Relaxed structures: Pm-3m CsHgF3(110) on C2/c ZrMo2O8(001)

3 cells of CsHgF3(110) on 2 of ZrMo2O8(001), with [1-11] along [010]; the film is strained by +2.5% and −0.9% in the plane and −0.7% along its normal. The learned potential PET-MAD placed the film on the substrate, for up to three pairs of terminations. DFT then relaxed up to 6 Å on each side of the interface, with the rest of the substrate held and the rest of the film rigid, and the same atoms of each slab alone.

The interface (21 Cs, 63 F, 21 Hg, 24 Mo, 96 O and 12 Zr atoms), relaxed in r2SCAN+rVV10:
237
Lattice="-4.4336 6.481 0 -9.4739 -6.481 0 0 0 56" pbc="T T F"
O -9.433 0.001 7.552
O -2.479 0.001 7.552
O -9.348 -5.004 7.721
O -6.828 1.477 7.721
O -7.903 -2.4 8.338
O -5.383 4.081 8.338
O -10.571 -2.638 8.504
O -12.391 -0.728 8.523
O -5.437 -0.728 8.523
O -8.051 3.843 8.504
Mo -9.189 -3.576 8.82
Zr -7.484 -0.339 8.789
Zr -0.531 -0.339 8.789
Mo -10.7 -0.066 8.799
Mo -3.746 -0.066 8.799
Mo -6.668 2.905 8.82
O -11.105 1.538 9.177
O -4.151 1.538 9.177
O -9.823 -5.156 10.038
O -9.337 -0.54 9.991
O -2.384 -0.54 9.991
O -7.303 1.325 10.038
O -9.028 -3.113 10.772
O -7.055 -1.191 10.81
O -6.508 3.368 10.772
O -4.535 5.29 10.81
O -5.496 -3.438 11.408
O -2.976 3.043 11.408
O -11.223 -1.02 11.598
O -4.269 -1.019 11.598
Mo -9.787 -4.66 11.929
Mo -7.267 1.822 11.929
Mo -5.784 -1.879 11.965
Zr -9.119 -1.351 11.96
Zr -2.165 -1.351 11.96
Mo -3.264 4.602 11.965
O -8.637 0.741 12.226
O -1.683 0.741 12.226
O -8.481 -5.537 12.527
O -5.96 0.944 12.527
O -9.962 -3.148 13.015
O -7.441 3.333 13.015
O -7.47 -1.929 13.128
O -4.949 4.552 13.128
O -12.239 -2.04 13.904
O -5.286 -2.04 13.904
O -9.747 -0.821 14.017
O -2.794 -0.821 14.017
O -11.22 1.522 14.566
O -4.266 1.522 14.566
O -8.529 1.754 14.837
O -1.575 1.754 14.837
Mo -6.989 -2.117 15.044
Mo -4.469 4.364 15.044
Zr -10.587 -2.677 15.093
Mo -9.892 0.654 15.142
Mo -2.939 0.654 15.142
Zr -8.066 3.804 15.093
O -8.508 -2.989 15.349
O -5.988 3.492 15.349
O -7.318 -0.565 15.62
O -4.797 5.916 15.62
O -5.667 -2.787 16.17
O -3.147 3.694 16.17
O -10.582 -0.906 16.283
O -3.628 -0.906 16.283
O -9.893 1.17 17.058
O -2.94 1.17 17.058
O -10.375 -3.43 17.171
O -7.855 3.051 17.171
O -8.724 -5.652 17.72
O -6.204 0.829 17.72
O -7.533 -3.228 17.992
O -5.013 3.253 17.992
Zr -5.455 -3.54 18.247
Mo -10.583 -0.39 18.198
Mo -3.629 -0.39 18.198
Zr -2.935 2.941 18.247
Mo -9.052 -4.1 18.296
Mo -6.532 2.381 18.296
O -11.946 -1.49 18.503
O -4.992 -1.49 18.503
O -9.256 -1.258 18.774
O -2.302 -1.258 18.774
O -10.728 1.085 19.324
O -3.774 1.085 19.324
O -10.756 -4.177 19.437
O -8.236 2.304 19.437
O -8.572 -4.288 20.212
O -6.052 2.193 20.212
O -6.08 -3.069 20.325
O -3.56 3.412 20.325
O -4.941 5.815 20.816
O -7.512 -0.732 20.907
O -11.738 -0.508 21.146
O -4.845 -0.491 21.154
Mo -10.293 -4.402 21.336
Zr -11.347 1.563 21.401
Zr -4.402 1.577 21.382
Mo -7.758 2.12 21.367
Mo -3.658 4.903 21.417
Mo -6.191 -1.594 21.487
O -2.315 1.175 21.596
O -9.269 1.234 21.733
O -10.688 -2.882 21.943
O -8.076 3.67 21.947
O -8.915 -5.028 22.442
O -6.468 1.458 22.494
O -6.839 -3.187 22.624
O -4.428 3.367 22.557
O -13.123 -1.079 23.312
O -6.185 -1.068 23.403
O -4.162 0.881 23.405
O -9.004 -1.383 23.459
O -11.165 0.71 23.558
Mo -9.663 -0.061 24.323
O -1.327 1.088 24.284
O -2.691 -1.274 24.401
Zr -8.84 -5.804 24.458
Mo -7 -2.631 24.503
O -8.281 1.048 24.537
Mo -4.408 3.88 24.477
Zr -6.173 0.724 24.633
Mo -2.984 0.354 24.711
O -8.399 -3.687 24.827
O -5.785 2.811 24.824
O -3.092 3.006 25.142
O -5.722 -3.489 25.203
O -4.568 5.336 25.518
O -7.072 -1.171 25.662
O -10.236 -0.71 25.847
O -4.483 0.303 25.796
F -12.417 0.742 26.307
F -2.129 0.718 26.581
F -6.702 1.197 26.633
Hg -11.371 -0.852 27.779
Hg -6.73 -0.889 27.814
Hg -1.96 -1.045 27.999
Cs -9.001 2.257 27.95
Cs -9.29 -3.929 28.069
Cs -4.267 2.197 28.131
F -4.124 -1.208 28.17
F -9.085 -0.878 28.329
F -4.229 5.352 28.256
F -6.74 -2.544 29.351
F -11.472 -2.436 29.403
F -11.482 0.81 29.381
F -6.544 3.695 29.469
F -6.535 0.492 29.568
F -1.935 0.742 29.58
Hg -6.822 -4.16 31.057
Cs -4.356 -0.992 31.145
Hg -6.614 2.225 31.117
F -8.965 2.263 31.128
Hg -1.977 2.35 31.102
F -9.119 -4.076 31.155
Cs -9.028 -0.918 31.179
F -4.279 2.296 31.205
Cs -4.172 5.571 31.186
F -11.396 -2.577 32.696
F -6.76 -2.577 32.696
F -11.295 0.663 32.696
F -6.659 0.663 32.696
F -2.023 0.663 32.696
F -6.558 3.904 32.696
Cs -9.129 -4.197 34.301
Hg -11.345 -0.957 34.301
F -9.027 -0.957 34.301
Hg -6.71 -0.957 34.301
F -4.392 -0.957 34.301
Hg -2.074 -0.957 34.301
Cs -8.926 2.284 34.301
Cs -4.291 2.284 34.301
F -4.189 5.524 34.301
F -11.396 -2.577 35.907
F -6.76 -2.577 35.907
F -11.295 0.663 35.907
F -6.659 0.663 35.907
F -2.023 0.663 35.907
F -6.558 3.904 35.907
F -9.129 -4.197 37.512
Hg -6.811 -4.197 37.512
Cs -9.027 -0.957 37.512
Cs -4.392 -0.957 37.512
F -8.926 2.284 37.512
Hg -6.609 2.284 37.512
F -4.291 2.284 37.512
Hg -1.973 2.284 37.512
Cs -4.189 5.524 37.512
F -11.396 -2.577 39.117
F -6.76 -2.577 39.117
F -11.295 0.663 39.117
F -6.659 0.663 39.117
F -2.023 0.663 39.117
F -6.558 3.904 39.117
Cs -9.129 -4.197 40.722
Hg -11.345 -0.957 40.722
F -9.027 -0.957 40.722
Hg -6.71 -0.957 40.722
F -4.392 -0.957 40.722
Hg -2.074 -0.957 40.722
Cs -8.926 2.284 40.722
Cs -4.291 2.284 40.722
F -4.189 5.524 40.722
F -11.396 -2.577 42.328
F -6.76 -2.577 42.328
F -11.295 0.663 42.328
F -6.659 0.663 42.328
F -2.023 0.663 42.328
F -6.558 3.904 42.328
F -9.124 -4.066 43.93
Hg -6.807 -4.129 43.925
Cs -9.018 -0.91 43.931
Cs -4.382 -0.91 43.931
F -8.922 2.415 43.93
Hg -6.604 2.352 43.925
F -4.286 2.415 43.93
Hg -1.969 2.352 43.925
Cs -4.18 5.571 43.931
F -11.305 0.7 45.372
F -6.669 0.7 45.372
F -2.033 0.7 45.372
F -11.381 -2.58 45.781
F -6.746 -2.58 45.781
F -6.543 3.901 45.781
Cs -9.147 -4.339 47.103
F -9.019 -1.259 47.051
F -4.383 -1.259 47.051
Cs -8.945 2.142 47.103
Cs -4.309 2.142 47.103
F -4.181 5.222 47.051
Hg -11.341 -0.934 47.16
Hg -6.705 -0.934 47.16
Hg -2.069 -0.934 47.16
F -11.281 0.75 48.374
F -6.645 0.75 48.374
F -2.009 0.75 48.374

The strained slab of Pm-3m CsHgF3(110) alone (21 Cs, 63 F and 21 Hg atoms), relaxed in r2SCAN+rVV10:
105
Lattice="-4.4336 6.481 0 -9.4739 -6.481 0 0 0 35.84" pbc="T T F"
F -11.287 0.741 7.086
F -6.647 0.737 7.084
F -2.012 0.742 7.087
Cs -9.152 -4.337 8.339
Hg -11.352 -0.93 8.306
Hg -6.712 -0.932 8.306
Hg -2.078 -0.93 8.307
Cs -8.949 2.135 8.339
Cs -4.315 2.139 8.339
F -9.032 -1.224 8.441
F -4.392 -1.235 8.438
F -4.194 5.244 8.434
F -11.395 -2.612 9.643
F -6.759 -2.616 9.639
F -6.554 3.87 9.649
F -11.315 0.686 10.087
F -6.672 0.685 10.085
F -2.037 0.686 10.087
F -9.135 -4.052 11.511
Hg -6.817 -4.119 11.505
Cs -9.026 -0.896 11.512
Cs -4.386 -0.898 11.514
F -8.934 2.424 11.511
Hg -6.614 2.361 11.505
F -4.297 2.424 11.512
Hg -1.978 2.362 11.505
Cs -4.188 5.58 11.512
F -11.405 -2.57 13.104
F -6.769 -2.57 13.104
F -11.304 0.671 13.104
F -6.668 0.671 13.104
F -2.032 0.671 13.104
F -6.567 3.911 13.104
Cs -9.137 -4.19 14.709
Hg -11.354 -0.949 14.709
F -9.036 -0.949 14.709
Hg -6.718 -0.949 14.709
F -4.4 -0.949 14.709
Hg -2.083 -0.949 14.709
Cs -8.935 2.291 14.709
Cs -4.299 2.291 14.709
F -4.198 5.531 14.709
F -11.405 -2.57 16.314
F -6.769 -2.57 16.314
F -11.304 0.671 16.314
F -6.668 0.671 16.314
F -2.032 0.671 16.314
F -6.567 3.911 16.314
F -9.137 -4.19 17.919
Hg -6.819 -4.19 17.919
Cs -9.036 -0.949 17.919
Cs -4.4 -0.949 17.919
F -8.935 2.291 17.919
Hg -6.617 2.291 17.919
F -4.299 2.291 17.919
Hg -1.981 2.291 17.919
Cs -4.198 5.531 17.919
F -11.405 -2.57 19.525
F -6.769 -2.57 19.525
F -11.304 0.671 19.525
F -6.668 0.671 19.525
F -2.032 0.671 19.525
F -6.567 3.911 19.525
Cs -9.137 -4.19 21.13
Hg -11.354 -0.949 21.13
F -9.036 -0.949 21.13
Hg -6.718 -0.949 21.13
F -4.4 -0.949 21.13
Hg -2.083 -0.949 21.13
Cs -8.935 2.291 21.13
Cs -4.299 2.291 21.13
F -4.198 5.531 21.13
F -11.405 -2.57 22.735
F -6.769 -2.57 22.735
F -11.304 0.671 22.735
F -6.668 0.671 22.735
F -2.032 0.671 22.735
F -6.567 3.911 22.735
F -9.133 -4.058 24.338
Hg -6.816 -4.121 24.333
Cs -9.027 -0.903 24.339
Cs -4.391 -0.903 24.339
F -8.931 2.423 24.338
Hg -6.613 2.36 24.333
F -4.295 2.423 24.338
Hg -1.977 2.36 24.333
Cs -4.189 5.578 24.339
F -11.314 0.707 25.78
F -6.678 0.707 25.78
F -2.042 0.707 25.78
F -11.39 -2.572 26.189
F -6.754 -2.572 26.189
F -6.552 3.909 26.189
Cs -9.156 -4.332 27.511
F -9.028 -1.252 27.458
F -4.392 -1.252 27.458
Cs -8.954 2.149 27.511
Cs -4.318 2.149 27.511
F -4.19 5.229 27.458
Hg -11.35 -0.927 27.568
Hg -6.714 -0.927 27.568
Hg -2.078 -0.927 27.568
F -11.29 0.758 28.782
F -6.654 0.758 28.782
F -2.018 0.758 28.782
